Relaxed structures from a DFT study of a vacancy of Ba at the 180° domain wall on (100) in tetragonal BaTiO3

They can include metastable forms and reference structures, such as a clean host or a free molecule. Learned potentials proposed many of the starting structures, and made any amorphous part.

The defect with the wall at one place (Ba35O108Ti36, charge -2), relaxed in r2SCAN+rVV10:
179
Lattice="8.3186 0 0 0 7.8106 0 -0.0004 0 35.1627" pbc="T T T"
O 2.057 1.972 0.018
O 6.216 1.971 0.017
O 2.057 5.877 0.018
O 6.216 5.877 0.017
Ti 1.925 1.972 1.943
Ti 6.085 1.972 1.943
Ti 1.925 5.877 1.943
Ti 6.085 5.877 1.943
O 2.104 0.019 1.964
O 6.263 0.019 1.963
O 0.089 1.972 1.962
O 4.25 1.972 1.962
O 2.104 3.924 1.964
O 6.263 3.924 1.963
O 0.09 5.877 1.962
O 4.25 5.877 1.962
Ba 4.08 0.019 3.907
Ba 8.239 0.019 3.907
O 2.105 1.972 3.917
O 6.265 1.971 3.916
Ba 4.08 3.924 3.907
Ba 8.239 3.924 3.907
O 2.105 5.877 3.917
O 6.265 5.877 3.916
O 2.101 0.019 5.864
O 6.261 0.019 5.864
O 0.093 1.972 5.864
Ti 1.922 1.972 5.864
O 4.253 1.972 5.864
Ti 6.082 1.972 5.864
O 2.101 3.924 5.864
O 6.261 3.924 5.864
O 0.093 5.877 5.864
Ti 1.922 5.877 5.864
O 4.253 5.877 5.864
Ti 6.082 5.877 5.864
Ba 4.08 0.019 7.82
Ba 8.239 0.019 7.82
O 2.105 1.972 7.811
O 6.265 1.972 7.811
Ba 4.08 3.924 7.82
Ba 8.239 3.924 7.82
O 2.105 5.877 7.811
O 6.265 5.877 7.811
O 2.103 0.019 9.764
O 6.263 0.019 9.764
O 0.089 1.972 9.765
Ti 1.924 1.972 9.784
O 4.249 1.972 9.765
Ti 6.084 1.972 9.785
O 2.103 3.924 9.763
O 6.263 3.924 9.764
O 0.089 5.877 9.765
Ti 1.924 5.877 9.784
O 4.249 5.877 9.765
Ti 6.084 5.877 9.785
Ba 4.131 0.019 11.736
Ba 8.29 0.019 11.737
O 2.057 1.972 11.709
O 6.216 1.971 11.71
Ba 4.131 3.925 11.737
Ba 8.29 3.924 11.737
O 2.057 5.877 11.709
O 6.216 5.877 11.71
O 2.006 0.019 13.66
O 6.165 0.019 13.663
Ti 2.188 1.972 13.713
O 4.024 1.972 13.681
Ti 6.346 1.972 13.715
O 8.181 1.972 13.682
O 2.006 3.924 13.661
O 6.165 3.924 13.662
Ti 2.188 5.877 13.713
O 4.024 5.877 13.681
Ti 6.346 5.878 13.715
O 8.181 5.877 13.682
O 2.018 1.97 15.611
O 6.174 1.972 15.616
O 2.018 5.877 15.611
O 6.174 5.877 15.616
Ba 0.039 0.019 15.66
Ba 4.199 0.019 15.658
Ba 0.038 3.924 15.656
Ba 4.2 3.925 15.661
O 2.028 0.018 17.564
O 6.18 0.019 17.572
Ti 2.208 1.974 17.637
O 4.038 1.974 17.593
Ti 6.361 1.97 17.643
O 8.189 1.969 17.584
O 2.025 3.924 17.558
O 6.183 3.925 17.575
Ti 2.208 5.877 17.637
O 4.038 5.875 17.593
Ti 6.361 5.878 17.643
O 8.189 5.88 17.584
O 2.018 1.974 19.509
O 6.202 1.971 19.532
O 2.018 5.872 19.509
O 6.202 5.878 19.532
Ba 0.062 0.02 19.599
Ba 4.209 0.02 19.584
Ba 0.052 3.925 19.561
Ba 4.215 3.925 19.613
O 2.079 0.018 21.44
O 6.168 0.019 21.453
O 4.005 1.973 21.494
O 8.234 1.985 21.475
O 2.014 3.922 21.475
O 6.227 3.924 21.492
O 4.005 5.876 21.494
O 8.234 5.863 21.475
Ti 2.172 1.944 21.553
Ti 6.446 1.938 21.559
Ti 2.171 5.911 21.553
Ti 6.447 5.914 21.559
Ba 4.222 0.021 23.445
O 2.071 2 23.445
O 6.164 1.998 23.445
Ba 0.076 3.925 23.445
Ba 4.218 3.926 23.445
O 2.071 5.844 23.445
O 6.164 5.851 23.445
Ti 2.171 1.946 25.337
Ti 6.446 1.937 25.331
Ti 2.171 5.913 25.337
Ti 6.447 5.913 25.331
O 6.168 0.019 25.437
O 4.005 1.973 25.396
O 8.234 1.985 25.415
O 2.013 3.921 25.415
O 6.227 3.925 25.398
O 4.004 5.875 25.396
O 8.234 5.863 25.415
O 2.079 0.017 25.45
Ba 0.062 0.02 27.291
Ba 4.209 0.02 27.306
Ba 0.052 3.925 27.33
Ba 4.215 3.925 27.278
O 2.018 1.974 27.381
O 6.202 1.971 27.358
O 2.017 5.872 27.381
O 6.202 5.878 27.358
Ti 6.361 1.971 29.247
Ti 6.361 5.879 29.247
O 2.027 0.019 29.326
O 6.18 0.019 29.318
Ti 2.208 1.973 29.253
O 4.038 1.974 29.297
O 8.189 1.969 29.307
O 2.025 3.924 29.332
O 6.183 3.924 29.315
Ti 2.208 5.876 29.253
O 4.038 5.875 29.297
O 8.189 5.88 29.306
Ba 0.039 0.019 31.231
Ba 4.199 0.019 31.232
Ba 0.038 3.924 31.234
Ba 4.2 3.924 31.23
O 2.017 1.97 31.279
O 6.174 1.972 31.275
O 2.018 5.878 31.279
O 6.174 5.876 31.275
O 2.006 0.019 33.231
O 6.165 0.019 33.227
Ti 2.188 1.972 33.177
O 4.024 1.972 33.209
Ti 6.345 1.972 33.176
O 8.181 1.972 33.208
O 2.006 3.924 33.23
O 6.165 3.924 33.227
Ti 2.188 5.877 33.177
O 4.024 5.877 33.209
Ti 6.345 5.877 33.176
O 8.181 5.877 33.208
Ba 4.131 0.019 35.154
Ba 8.29 0.019 35.153
Ba 4.131 3.924 35.154
Ba 8.29 3.924 35.153

The defect with the wall at one place (Ba35O108Ti36, charge -2), relaxed in r2SCAN+rVV10:
179
Lattice="8.3186 0 0 0 7.8106 0 -0.0004 0 35.1627" pbc="T T T"
Ba 0.001 0.02 0.015
Ba 4.16 0.019 0.014
Ba 0.001 3.925 0.015
Ba 4.16 3.925 0.015
O 2.126 0.019 1.941
O 6.285 0.019 1.938
O 2.126 3.924 1.94
O 6.285 3.925 1.939
O 0.11 1.972 1.96
Ti 1.945 1.973 1.993
O 4.267 1.972 1.959
Ti 6.103 1.972 1.992
O 0.11 5.877 1.96
Ti 1.945 5.879 1.993
O 4.267 5.877 1.96
Ti 6.103 5.878 1.991
Ba 4.092 0.019 3.936
Ba 8.252 0.019 3.938
O 2.117 1.972 3.894
O 6.273 1.971 3.889
Ba 4.091 3.924 3.939
Ba 8.253 3.925 3.934
O 2.117 5.876 3.894
O 6.274 5.878 3.89
O 6.263 0.02 5.842
O 6.266 3.925 5.837
O 2.111 0.019 5.85
O 0.102 1.969 5.862
Ti 1.93 1.97 5.921
O 4.253 1.974 5.872
Ti 6.083 1.972 5.916
O 2.108 3.924 5.854
O 0.102 5.88 5.862
Ti 1.93 5.878 5.921
O 4.252 5.875 5.872
Ti 6.083 5.875 5.915
O 2.089 1.971 7.811
O 6.274 1.976 7.787
Ba 8.239 3.924 7.838
O 2.089 5.878 7.811
O 6.274 5.875 7.787
Ba 4.081 0.018 7.862
Ba 8.229 0.018 7.877
Ba 4.076 3.924 7.89
O 2.122 0.019 9.732
O 6.211 0.021 9.718
Ti 1.844 1.936 9.836
Ti 6.12 1.936 9.832
O 0.057 1.985 9.754
O 4.286 1.974 9.772
O 2.064 3.924 9.77
O 6.278 3.928 9.753
O 0.058 5.864 9.754
Ti 1.845 5.911 9.836
O 4.286 5.876 9.772
Ti 6.119 5.903 9.831
Ba 4.068 0.018 11.723
O 2.127 1.997 11.723
O 6.219 2.006 11.723
Ba 4.072 3.923 11.723
Ba 8.216 3.925 11.723
O 2.127 5.85 11.724
O 6.219 5.849 11.723
Ti 1.845 1.941 13.609
Ti 6.12 1.935 13.615
Ti 1.845 5.917 13.608
Ti 6.119 5.902 13.614
O 2.123 0.018 13.715
O 6.211 0.022 13.728
O 0.057 1.986 13.693
O 4.287 1.974 13.674
O 2.064 3.921 13.678
O 6.278 3.929 13.693
O 0.058 5.864 13.692
O 4.285 5.876 13.674
Ba 4.082 0.019 15.585
Ba 8.229 0.02 15.569
O 2.089 1.969 15.637
Ba 4.076 3.924 15.556
Ba 8.239 3.925 15.608
O 2.089 5.877 15.637
O 6.274 1.977 15.659
O 6.274 5.876 15.659
Ti 1.93 1.971 17.524
Ti 6.084 1.974 17.531
Ti 1.93 5.879 17.524
Ti 6.083 5.878 17.531
O 2.111 0.019 17.597
O 6.264 0.02 17.604
O 0.102 1.969 17.585
O 4.253 1.974 17.575
O 2.108 3.924 17.593
O 6.266 3.925 17.61
O 0.102 5.881 17.585
O 4.253 5.875 17.575
Ba 4.092 0.02 19.51
Ba 8.252 0.02 19.508
Ba 4.091 3.925 19.507
Ba 8.253 3.925 19.512
O 2.117 1.972 19.553
O 6.273 1.971 19.557
O 2.117 5.877 19.553
O 6.274 5.878 19.557
O 2.126 0.019 21.506
O 6.285 0.02 21.509
O 0.11 1.972 21.486
Ti 1.945 1.972 21.453
O 4.267 1.972 21.487
Ti 6.103 1.972 21.455
O 2.126 3.925 21.506
O 6.285 3.925 21.508
O 0.11 5.877 21.486
Ti 1.945 5.877 21.453
O 4.267 5.878 21.487
Ti 6.103 5.878 21.455
Ba 0.001 0.02 23.431
Ba 4.16 0.02 23.432
Ba 0.001 3.925 23.431
Ba 4.16 3.925 23.432
O 2.075 1.972 23.458
O 6.234 1.972 23.459
O 2.075 5.877 23.458
O 6.234 5.877 23.459
O 2.028 0.019 25.404
O 6.187 0.019 25.405
Ti 2.207 1.973 25.383
O 4.042 1.972 25.403
Ti 6.366 1.973 25.383
O 8.201 1.972 25.403
O 2.028 3.924 25.404
O 6.187 3.924 25.405
Ti 2.207 5.879 25.384
O 4.042 5.877 25.403
Ti 6.366 5.879 25.384
O 8.201 5.877 25.403
Ba 0.052 0.02 27.348
Ba 4.211 0.02 27.348
Ba 0.052 3.925 27.348
Ba 4.211 3.925 27.348
O 2.026 1.972 27.357
O 6.186 1.972 27.358
O 2.026 5.877 27.357
O 6.186 5.877 27.358
O 2.03 0.019 29.305
O 6.189 0.019 29.305
Ti 2.209 1.973 29.305
O 4.038 1.972 29.305
Ti 6.369 1.973 29.304
O 8.198 1.972 29.305
O 2.03 3.924 29.305
O 6.189 3.924 29.305
Ti 2.209 5.878 29.305
O 4.038 5.877 29.305
Ti 6.369 5.878 29.304
O 8.198 5.877 29.305
Ba 0.052 0.02 31.261
Ba 4.211 0.019 31.261
O 2.026 1.972 31.252
O 6.185 1.972 31.253
Ba 0.052 3.925 31.261
Ba 4.211 3.925 31.261
O 2.026 5.877 31.252
O 6.186 5.877 31.253
O 2.027 0.02 33.205
O 6.187 0.019 33.205
Ti 2.206 1.971 33.226
O 4.041 1.972 33.206
Ti 6.366 1.973 33.225
O 8.201 1.972 33.206
O 2.027 3.925 33.205
O 6.187 3.924 33.205
Ti 2.206 5.877 33.226
O 4.041 5.877 33.206
Ti 6.366 5.878 33.225
O 8.201 5.877 33.207
O 2.074 1.972 35.151
O 6.234 1.972 35.151
O 2.074 5.877 35.151
O 6.234 5.877 35.151

The defect with the wall at one place (Ba35O108Ti36, charge -2), relaxed in r2SCAN+rVV10:
179
Lattice="8.3186 0 0 0 7.8106 0 -0.0004 0 35.1627" pbc="T T T"
Ba 4.148 0.019 0.005
Ba 8.307 0.019 0.005
Ba 4.148 3.925 0.005
Ba 8.307 3.925 0.005
O 2.119 0.019 1.943
O 6.278 0.019 1.944
O 2.118 3.925 1.943
O 6.278 3.924 1.944
O 0.102 1.972 1.958
Ti 1.938 1.972 1.974
O 4.262 1.972 1.958
Ti 6.098 1.972 1.974
O 0.102 5.877 1.958
Ti 1.938 5.877 1.974
O 4.262 5.877 1.958
Ti 6.098 5.877 1.974
Ba 4.091 0.02 3.922
Ba 8.25 0.019 3.922
O 2.116 1.972 3.893
O 6.275 1.972 3.895
Ba 4.091 3.925 3.922
Ba 8.25 3.925 3.922
O 2.116 5.878 3.893
O 6.275 5.877 3.895
O 2.111 0.02 5.845
O 6.27 0.019 5.848
O 2.111 3.925 5.845
O 6.271 3.924 5.848
O 0.101 1.972 5.862
Ti 1.932 1.972 5.896
O 4.261 1.972 5.862
Ti 6.091 1.972 5.898
O 0.101 5.877 5.862
Ti 1.932 5.877 5.896
O 4.261 5.877 5.861
Ti 6.091 5.878 5.898
Ba 4.089 0.019 7.843
Ba 8.246 0.019 7.843
O 2.114 1.972 7.791
O 6.267 1.971 7.798
Ba 4.089 3.925 7.845
Ba 8.246 3.924 7.839
O 2.114 5.878 7.791
O 6.268 5.878 7.798
O 2.109 0.02 9.748
O 2.108 3.925 9.748
O 6.268 0.019 9.759
O 0.093 1.97 9.762
Ti 1.929 1.971 9.82
O 4.256 1.974 9.775
Ti 6.091 1.972 9.828
O 6.269 3.924 9.757
O 0.093 5.88 9.762
Ti 1.929 5.876 9.82
O 4.256 5.876 9.775
Ti 6.091 5.878 9.828
O 2.05 1.974 11.696
O 6.231 1.972 11.714
Ba 8.292 3.924 11.748
O 2.05 5.876 11.696
O 6.231 5.877 11.714
Ba 4.131 0.019 11.769
Ba 8.306 0.019 11.786
Ba 4.131 3.924 11.798
O 2.049 0.02 13.628
O 6.141 0.019 13.635
Ti 2.147 1.94 13.745
O 3.986 1.972 13.686
O 8.214 1.985 13.666
O 1.986 3.925 13.66
O 6.2 3.925 13.676
Ti 2.147 5.909 13.745
O 3.986 5.877 13.686
Ti 6.423 5.911 13.749
O 8.214 5.864 13.665
Ti 6.423 1.937 13.75
Ba 4.206 0.019 15.635
O 2.057 2.005 15.636
O 6.15 1.997 15.634
Ba 0.06 3.925 15.635
Ba 4.203 3.924 15.634
O 2.057 5.846 15.635
O 6.15 5.851 15.634
Ti 2.161 1.94 17.529
Ti 6.436 1.939 17.523
Ti 2.161 5.906 17.529
Ti 6.436 5.915 17.522
O 2.069 0.02 17.64
O 6.157 0.019 17.625
O 3.994 1.974 17.585
O 8.223 1.986 17.604
O 2.003 3.926 17.605
O 6.216 3.923 17.586
O 3.994 5.876 17.585
O 8.223 5.864 17.604
Ba 0.055 0.02 19.481
Ba 4.202 0.02 19.496
O 6.194 1.97 19.547
Ba 0.045 3.926 19.52
Ba 4.208 3.925 19.468
O 6.195 5.878 19.547
O 2.011 1.976 19.57
O 2.011 5.874 19.57
Ti 2.204 1.974 21.444
Ti 6.357 1.972 21.438
Ti 2.204 5.877 21.444
Ti 6.357 5.88 21.438
O 2.024 0.019 21.514
O 6.177 0.019 21.506
O 4.035 1.974 21.486
O 8.185 1.969 21.495
O 2.022 3.925 21.52
O 6.179 3.924 21.503
O 4.035 5.875 21.486
O 8.185 5.881 21.495
Ba 0.04 0.02 23.419
Ba 4.199 0.02 23.421
Ba 0.038 3.925 23.423
Ba 4.2 3.925 23.418
O 2.016 1.971 23.467
O 6.173 1.972 23.462
O 2.016 5.878 23.467
O 6.173 5.877 23.463
O 2.017 0.019 25.414
O 6.175 0.019 25.411
Ti 2.196 1.972 25.367
O 4.026 1.972 25.399
Ti 6.354 1.972 25.366
O 8.184 1.972 25.398
O 2.017 3.925 25.413
O 6.176 3.924 25.411
Ti 2.196 5.877 25.367
O 4.026 5.877 25.399
Ti 6.354 5.878 25.365
O 8.184 5.877 25.398
Ba 0.037 0.019 27.338
Ba 4.197 0.019 27.339
Ba 0.037 3.925 27.338
Ba 4.197 3.925 27.339
O 2.011 1.972 27.365
O 6.17 1.972 27.364
O 2.011 5.877 27.365
O 6.17 5.877 27.363
O 2.016 0.019 29.311
O 6.176 0.019 29.311
Ti 2.195 1.972 29.288
O 4.025 1.972 29.304
Ti 6.355 1.972 29.288
O 8.184 1.972 29.304
O 2.016 3.925 29.311
O 6.176 3.925 29.311
Ti 2.195 5.877 29.288
O 4.025 5.877 29.304
Ti 6.355 5.877 29.288
O 8.184 5.877 29.304
Ba 0.039 0.019 31.253
Ba 4.198 0.019 31.253
O 2.013 1.972 31.26
O 6.173 1.972 31.259
Ba 0.039 3.925 31.253
Ba 4.198 3.925 31.252
O 2.013 5.877 31.26
O 6.173 5.877 31.259
O 2.015 0.019 33.211
O 6.174 0.019 33.211
Ti 2.195 1.972 33.209
O 4.03 1.972 33.205
Ti 6.354 1.972 33.209
O 8.189 1.972 33.205
O 2.015 3.925 33.211
O 6.174 3.925 33.211
Ti 2.195 5.877 33.209
O 4.03 5.877 33.205
Ti 6.354 5.877 33.209
O 8.189 5.877 33.205
O 2.066 1.972 35.157
O 6.225 1.972 35.157
O 2.066 5.877 35.157
O 6.225 5.877 35.157

The defect with the wall at one place (Ba35O108Ti36, charge -2), relaxed in r2SCAN+rVV10:
179
Lattice="8.3186 0 0 0 7.8106 0 -0.0004 0 35.1627" pbc="T T T"
Ba 4.15 0.019 0.005
Ba 8.309 0.019 0.005
Ba 4.15 3.925 0.005
Ba 8.309 3.925 0.005
O 2.121 0.019 1.944
O 6.281 0.019 1.945
O 2.121 3.925 1.944
O 6.281 3.924 1.945
O 0.105 1.972 1.958
Ti 1.941 1.972 1.974
O 4.265 1.972 1.958
Ti 6.1 1.972 1.973
O 0.105 5.877 1.958
Ti 1.94 5.877 1.974
O 4.265 5.877 1.958
Ti 6.1 5.877 1.973
Ba 4.095 0.019 3.921
Ba 8.254 0.019 3.923
O 2.119 1.972 3.894
O 6.278 1.972 3.896
Ba 4.094 3.925 3.922
Ba 8.254 3.924 3.922
O 2.119 5.878 3.894
O 6.278 5.877 3.896
O 2.116 0.019 5.847
O 6.274 0.019 5.846
O 2.115 3.925 5.846
O 6.275 3.924 5.848
O 0.107 1.972 5.863
Ti 1.937 1.972 5.898
O 4.265 1.972 5.862
Ti 6.095 1.972 5.895
O 0.107 5.877 5.863
Ti 1.937 5.877 5.898
O 4.265 5.877 5.862
Ti 6.095 5.877 5.895
Ba 4.092 0.019 7.841
Ba 8.252 0.019 7.843
O 2.119 1.973 7.795
O 6.274 1.97 7.795
Ba 4.091 3.925 7.843
Ba 8.254 3.924 7.84
O 2.119 5.877 7.795
O 6.274 5.878 7.795
O 2.115 0.02 9.749
O 6.271 3.924 9.743
O 6.268 0.019 9.751
O 0.105 1.969 9.766
Ti 1.934 1.97 9.826
O 4.259 1.975 9.776
Ti 6.089 1.974 9.818
O 2.112 3.925 9.755
O 0.105 5.881 9.766
Ti 1.933 5.879 9.826
O 4.259 5.875 9.776
Ti 6.089 5.876 9.818
O 2.097 1.968 11.708
O 6.281 1.976 11.696
Ba 8.252 3.925 11.745
O 2.097 5.881 11.709
O 6.281 5.872 11.696
Ba 4.091 0.02 11.766
Ba 8.239 0.02 11.782
Ba 4.08 3.925 11.795
O 2.142 0.019 13.634
O 6.23 0.019 13.633
Ti 1.857 1.933 13.747
Ti 6.138 1.949 13.731
O 0.064 1.985 13.657
O 4.303 1.975 13.674
O 2.079 3.924 13.667
O 6.296 3.923 13.671
O 0.064 5.864 13.657
Ti 1.857 5.918 13.747
O 4.304 5.875 13.674
Ti 6.138 5.907 13.731
Ba 4.145 0.021 15.631
O 2.102 2.002 15.619
O 6.188 2.002 15.642
Ba 4.145 3.926 15.631
Ba 8.304 3.926 15.631
O 2.101 5.847 15.619
O 6.189 5.846 15.642
Ti 2.152 1.948 17.531
Ti 6.433 1.934 17.515
Ti 2.152 5.907 17.531
Ti 6.433 5.92 17.515
O 2.061 0.019 17.628
O 6.148 0.019 17.627
O 3.986 1.975 17.588
O 8.226 1.985 17.604
O 1.993 3.924 17.59
O 6.211 3.923 17.595
O 3.986 5.875 17.587
O 8.226 5.865 17.604
Ba 0.051 0.02 19.48
Ba 4.199 0.02 19.495
Ba 0.038 3.925 19.517
Ba 4.21 3.925 19.467
O 2.009 1.977 19.565
O 6.193 1.967 19.553
O 2.009 5.872 19.564
O 6.193 5.881 19.553
Ti 2.201 1.974 21.444
Ti 6.356 1.971 21.435
Ti 2.201 5.877 21.444
Ti 6.356 5.88 21.435
O 2.022 0.019 21.51
O 6.175 0.019 21.512
O 4.03 1.975 21.485
O 8.185 1.969 21.495
O 2.019 3.924 21.517
O 6.178 3.924 21.505
O 4.03 5.875 21.485
O 8.185 5.881 21.495
Ba 0.038 0.02 23.418
Ba 4.198 0.019 23.42
Ba 0.036 3.925 23.422
Ba 4.199 3.925 23.418
O 2.015 1.97 23.465
O 6.171 1.973 23.466
O 2.015 5.878 23.465
O 6.171 5.876 23.466
O 2.016 0.019 25.414
O 6.175 0.019 25.413
Ti 2.195 1.972 25.366
O 4.025 1.972 25.399
Ti 6.353 1.972 25.364
O 8.183 1.972 25.398
O 2.016 3.924 25.412
O 6.175 3.924 25.414
Ti 2.195 5.877 25.366
O 4.025 5.877 25.399
Ti 6.353 5.877 25.364
O 8.183 5.877 25.398
Ba 0.036 0.019 27.338
Ba 4.197 0.019 27.339
Ba 0.036 3.924 27.338
Ba 4.197 3.925 27.338
O 2.011 1.972 27.365
O 6.17 1.971 27.366
O 2.01 5.877 27.364
O 6.17 5.877 27.366
O 2.016 0.019 29.311
O 6.176 0.019 29.312
Ti 2.195 1.972 29.288
O 4.024 1.972 29.304
Ti 6.355 1.972 29.287
O 8.184 1.972 29.304
O 2.016 3.924 29.312
O 6.176 3.924 29.312
Ti 2.195 5.877 29.288
O 4.024 5.877 29.304
Ti 6.355 5.877 29.287
O 8.184 5.877 29.304
Ba 0.039 0.019 31.252
Ba 4.199 0.019 31.253
O 2.014 1.972 31.261
O 6.173 1.972 31.261
Ba 0.039 3.925 31.253
Ba 4.199 3.925 31.253
O 2.014 5.877 31.261
O 6.173 5.877 31.261
O 2.016 0.019 33.212
O 6.175 0.019 33.212
Ti 2.196 1.972 33.209
O 4.031 1.972 33.206
Ti 6.355 1.972 33.208
O 8.19 1.972 33.206
O 2.016 3.924 33.211
O 6.175 3.924 33.212
Ti 2.196 5.877 33.209
O 4.031 5.877 33.206
Ti 6.355 5.877 33.208
O 8.19 5.877 33.206
O 2.068 1.972 35.158
O 6.227 1.972 35.159
O 2.068 5.877 35.158
O 6.227 5.877 35.159

The defect with the wall at one place (Ba35O108Ti36, charge -2), relaxed in r2SCAN+rVV10:
179
Lattice="8.3186 0 0 0 7.8106 0 -0.0004 0 35.1627" pbc="T T T"
Ba 4.149 0.02 0.006
Ba 8.308 0.019 0.006
O 2.068 1.972 -0.002
O 6.227 1.972 -0.002
Ba 4.149 3.925 0.006
Ba 8.308 3.925 0.006
O 2.068 5.877 -0.002
O 6.227 5.877 -0.002
O 2.12 0.02 1.946
O 6.279 0.019 1.946
O 2.12 3.925 1.947
O 6.279 3.925 1.946
O 0.105 1.972 1.96
Ti 1.94 1.972 1.973
O 4.263 1.972 1.96
Ti 6.099 1.972 1.973
O 0.105 5.877 1.96
Ti 1.94 5.877 1.973
O 4.264 5.877 1.959
Ti 6.099 5.878 1.973
Ba 4.093 0.019 3.922
Ba 8.253 0.019 3.923
O 2.117 1.972 3.897
O 6.277 1.972 3.896
Ba 4.093 3.925 3.922
Ba 8.253 3.925 3.922
O 2.117 5.878 3.897
O 6.277 5.877 3.896
O 2.113 0.02 5.85
O 6.272 0.019 5.846
O 2.113 3.925 5.849
O 6.272 3.924 5.847
O 0.105 1.972 5.864
Ti 1.935 1.972 5.897
O 4.262 1.972 5.863
Ti 6.092 1.972 5.896
O 0.105 5.877 5.864
Ti 1.935 5.878 5.897
O 4.262 5.877 5.863
Ti 6.092 5.878 5.896
Ba 4.089 0.019 7.841
Ba 8.249 0.019 7.843
O 2.116 1.973 7.799
O 6.272 1.97 7.794
Ba 4.088 3.925 7.844
Ba 8.25 3.925 7.839
O 2.116 5.878 7.799
O 6.272 5.878 7.794
O 6.264 0.018 9.747
O 6.266 3.924 9.741
O 2.111 0.02 9.755
O 0.104 1.969 9.767
Ti 1.931 1.97 9.824
O 4.253 1.975 9.776
Ti 6.084 1.974 9.819
O 2.109 3.925 9.758
O 0.103 5.881 9.767
Ti 1.931 5.878 9.825
O 4.254 5.875 9.776
Ti 6.084 5.878 9.819
O 2.094 1.972 11.715
O 6.277 1.974 11.691
Ba 8.243 3.925 11.743
O 2.094 5.879 11.715
O 6.278 5.872 11.691
Ba 4.087 0.02 11.766
Ba 8.233 0.02 11.781
Ba 4.08 3.925 11.795
O 2.131 0.019 13.637
O 6.219 0.018 13.622
Ti 1.853 1.938 13.74
Ti 6.126 1.945 13.735
O 0.065 1.985 13.658
O 4.294 1.974 13.677
O 2.072 3.925 13.675
O 6.286 3.922 13.657
O 0.065 5.864 13.658
Ti 1.852 5.914 13.741
O 4.294 5.875 13.677
Ti 6.128 5.911 13.734
Ba 4.082 0.021 15.628
O 2.139 1.998 15.628
O 6.231 2.001 15.626
Ba 4.085 3.927 15.629
Ba 8.228 3.925 15.628
O 6.232 5.843 15.627
O 2.138 5.853 15.628
Ti 1.865 1.937 17.512
Ti 6.14 1.947 17.518
Ti 1.865 5.912 17.514
Ti 6.141 5.916 17.517
O 2.148 0.02 17.627
O 6.239 0.017 17.633
O 0.074 1.985 17.596
O 4.302 1.972 17.576
O 2.088 3.926 17.586
O 6.302 3.92 17.601
O 0.073 5.864 17.596
O 4.303 5.877 17.576
Ba 4.157 0.02 19.494
Ba 8.301 0.02 19.476
O 2.057 1.973 19.547
Ba 4.157 3.926 19.465
Ba 8.315 3.925 19.514
O 2.057 5.877 19.547
O 6.238 1.972 19.566
O 6.239 5.874 19.565
Ti 2.198 1.972 21.434
Ti 6.359 1.973 21.443
Ti 2.198 5.879 21.435
Ti 6.36 5.878 21.442
O 2.021 0.019 21.502
O 6.18 0.018 21.513
O 4.032 1.974 21.487
O 8.196 1.97 21.5
O 2.02 3.925 21.505
O 6.181 3.924 21.514
O 4.032 5.875 21.487
O 8.196 5.88 21.5
Ba 0.043 0.019 23.419
Ba 4.2 0.019 23.419
Ba 0.043 3.925 23.423
Ba 4.2 3.925 23.416
O 2.022 1.971 23.464
O 6.175 1.971 23.47
O 2.022 5.878 23.464
O 6.176 5.877 23.47
O 2.02 0.019 25.413
O 6.178 0.019 25.416
Ti 2.199 1.972 25.364
O 4.028 1.972 25.4
Ti 6.357 1.972 25.366
O 8.188 1.972 25.4
O 2.019 3.924 25.413
O 6.179 3.924 25.416
Ti 2.199 5.877 25.364
O 4.028 5.877 25.4
Ti 6.357 5.877 25.366
O 8.188 5.877 25.4
Ba 0.04 0.019 27.338
Ba 4.199 0.019 27.339
Ba 0.04 3.924 27.339
Ba 4.199 3.925 27.339
O 2.014 1.972 27.366
O 6.173 1.972 27.368
O 2.014 5.877 27.366
O 6.173 5.877 27.368
O 2.019 0.019 29.313
O 6.178 0.019 29.314
Ti 2.197 1.972 29.288
O 4.027 1.972 29.306
Ti 6.357 1.972 29.288
O 8.187 1.972 29.305
O 2.019 3.925 29.314
O 6.178 3.924 29.314
Ti 2.197 5.877 29.288
O 4.027 5.877 29.306
Ti 6.357 5.877 29.288
O 8.187 5.877 29.305
Ba 0.041 0.019 31.253
Ba 4.2 0.019 31.253
O 2.015 1.972 31.263
O 6.175 1.972 31.263
Ba 0.041 3.925 31.253
Ba 4.2 3.925 31.253
O 2.015 5.877 31.263
O 6.175 5.877 31.263
O 2.017 0.019 33.214
O 6.176 0.019 33.214
Ti 2.196 1.972 33.209
O 4.031 1.972 33.207
Ti 6.356 1.972 33.209
O 8.191 1.972 33.207
O 2.017 3.924 33.214
O 6.176 3.924 33.214
Ti 2.196 5.878 33.209
O 4.031 5.877 33.207
Ti 6.356 5.877 33.209
O 8.191 5.877 33.207
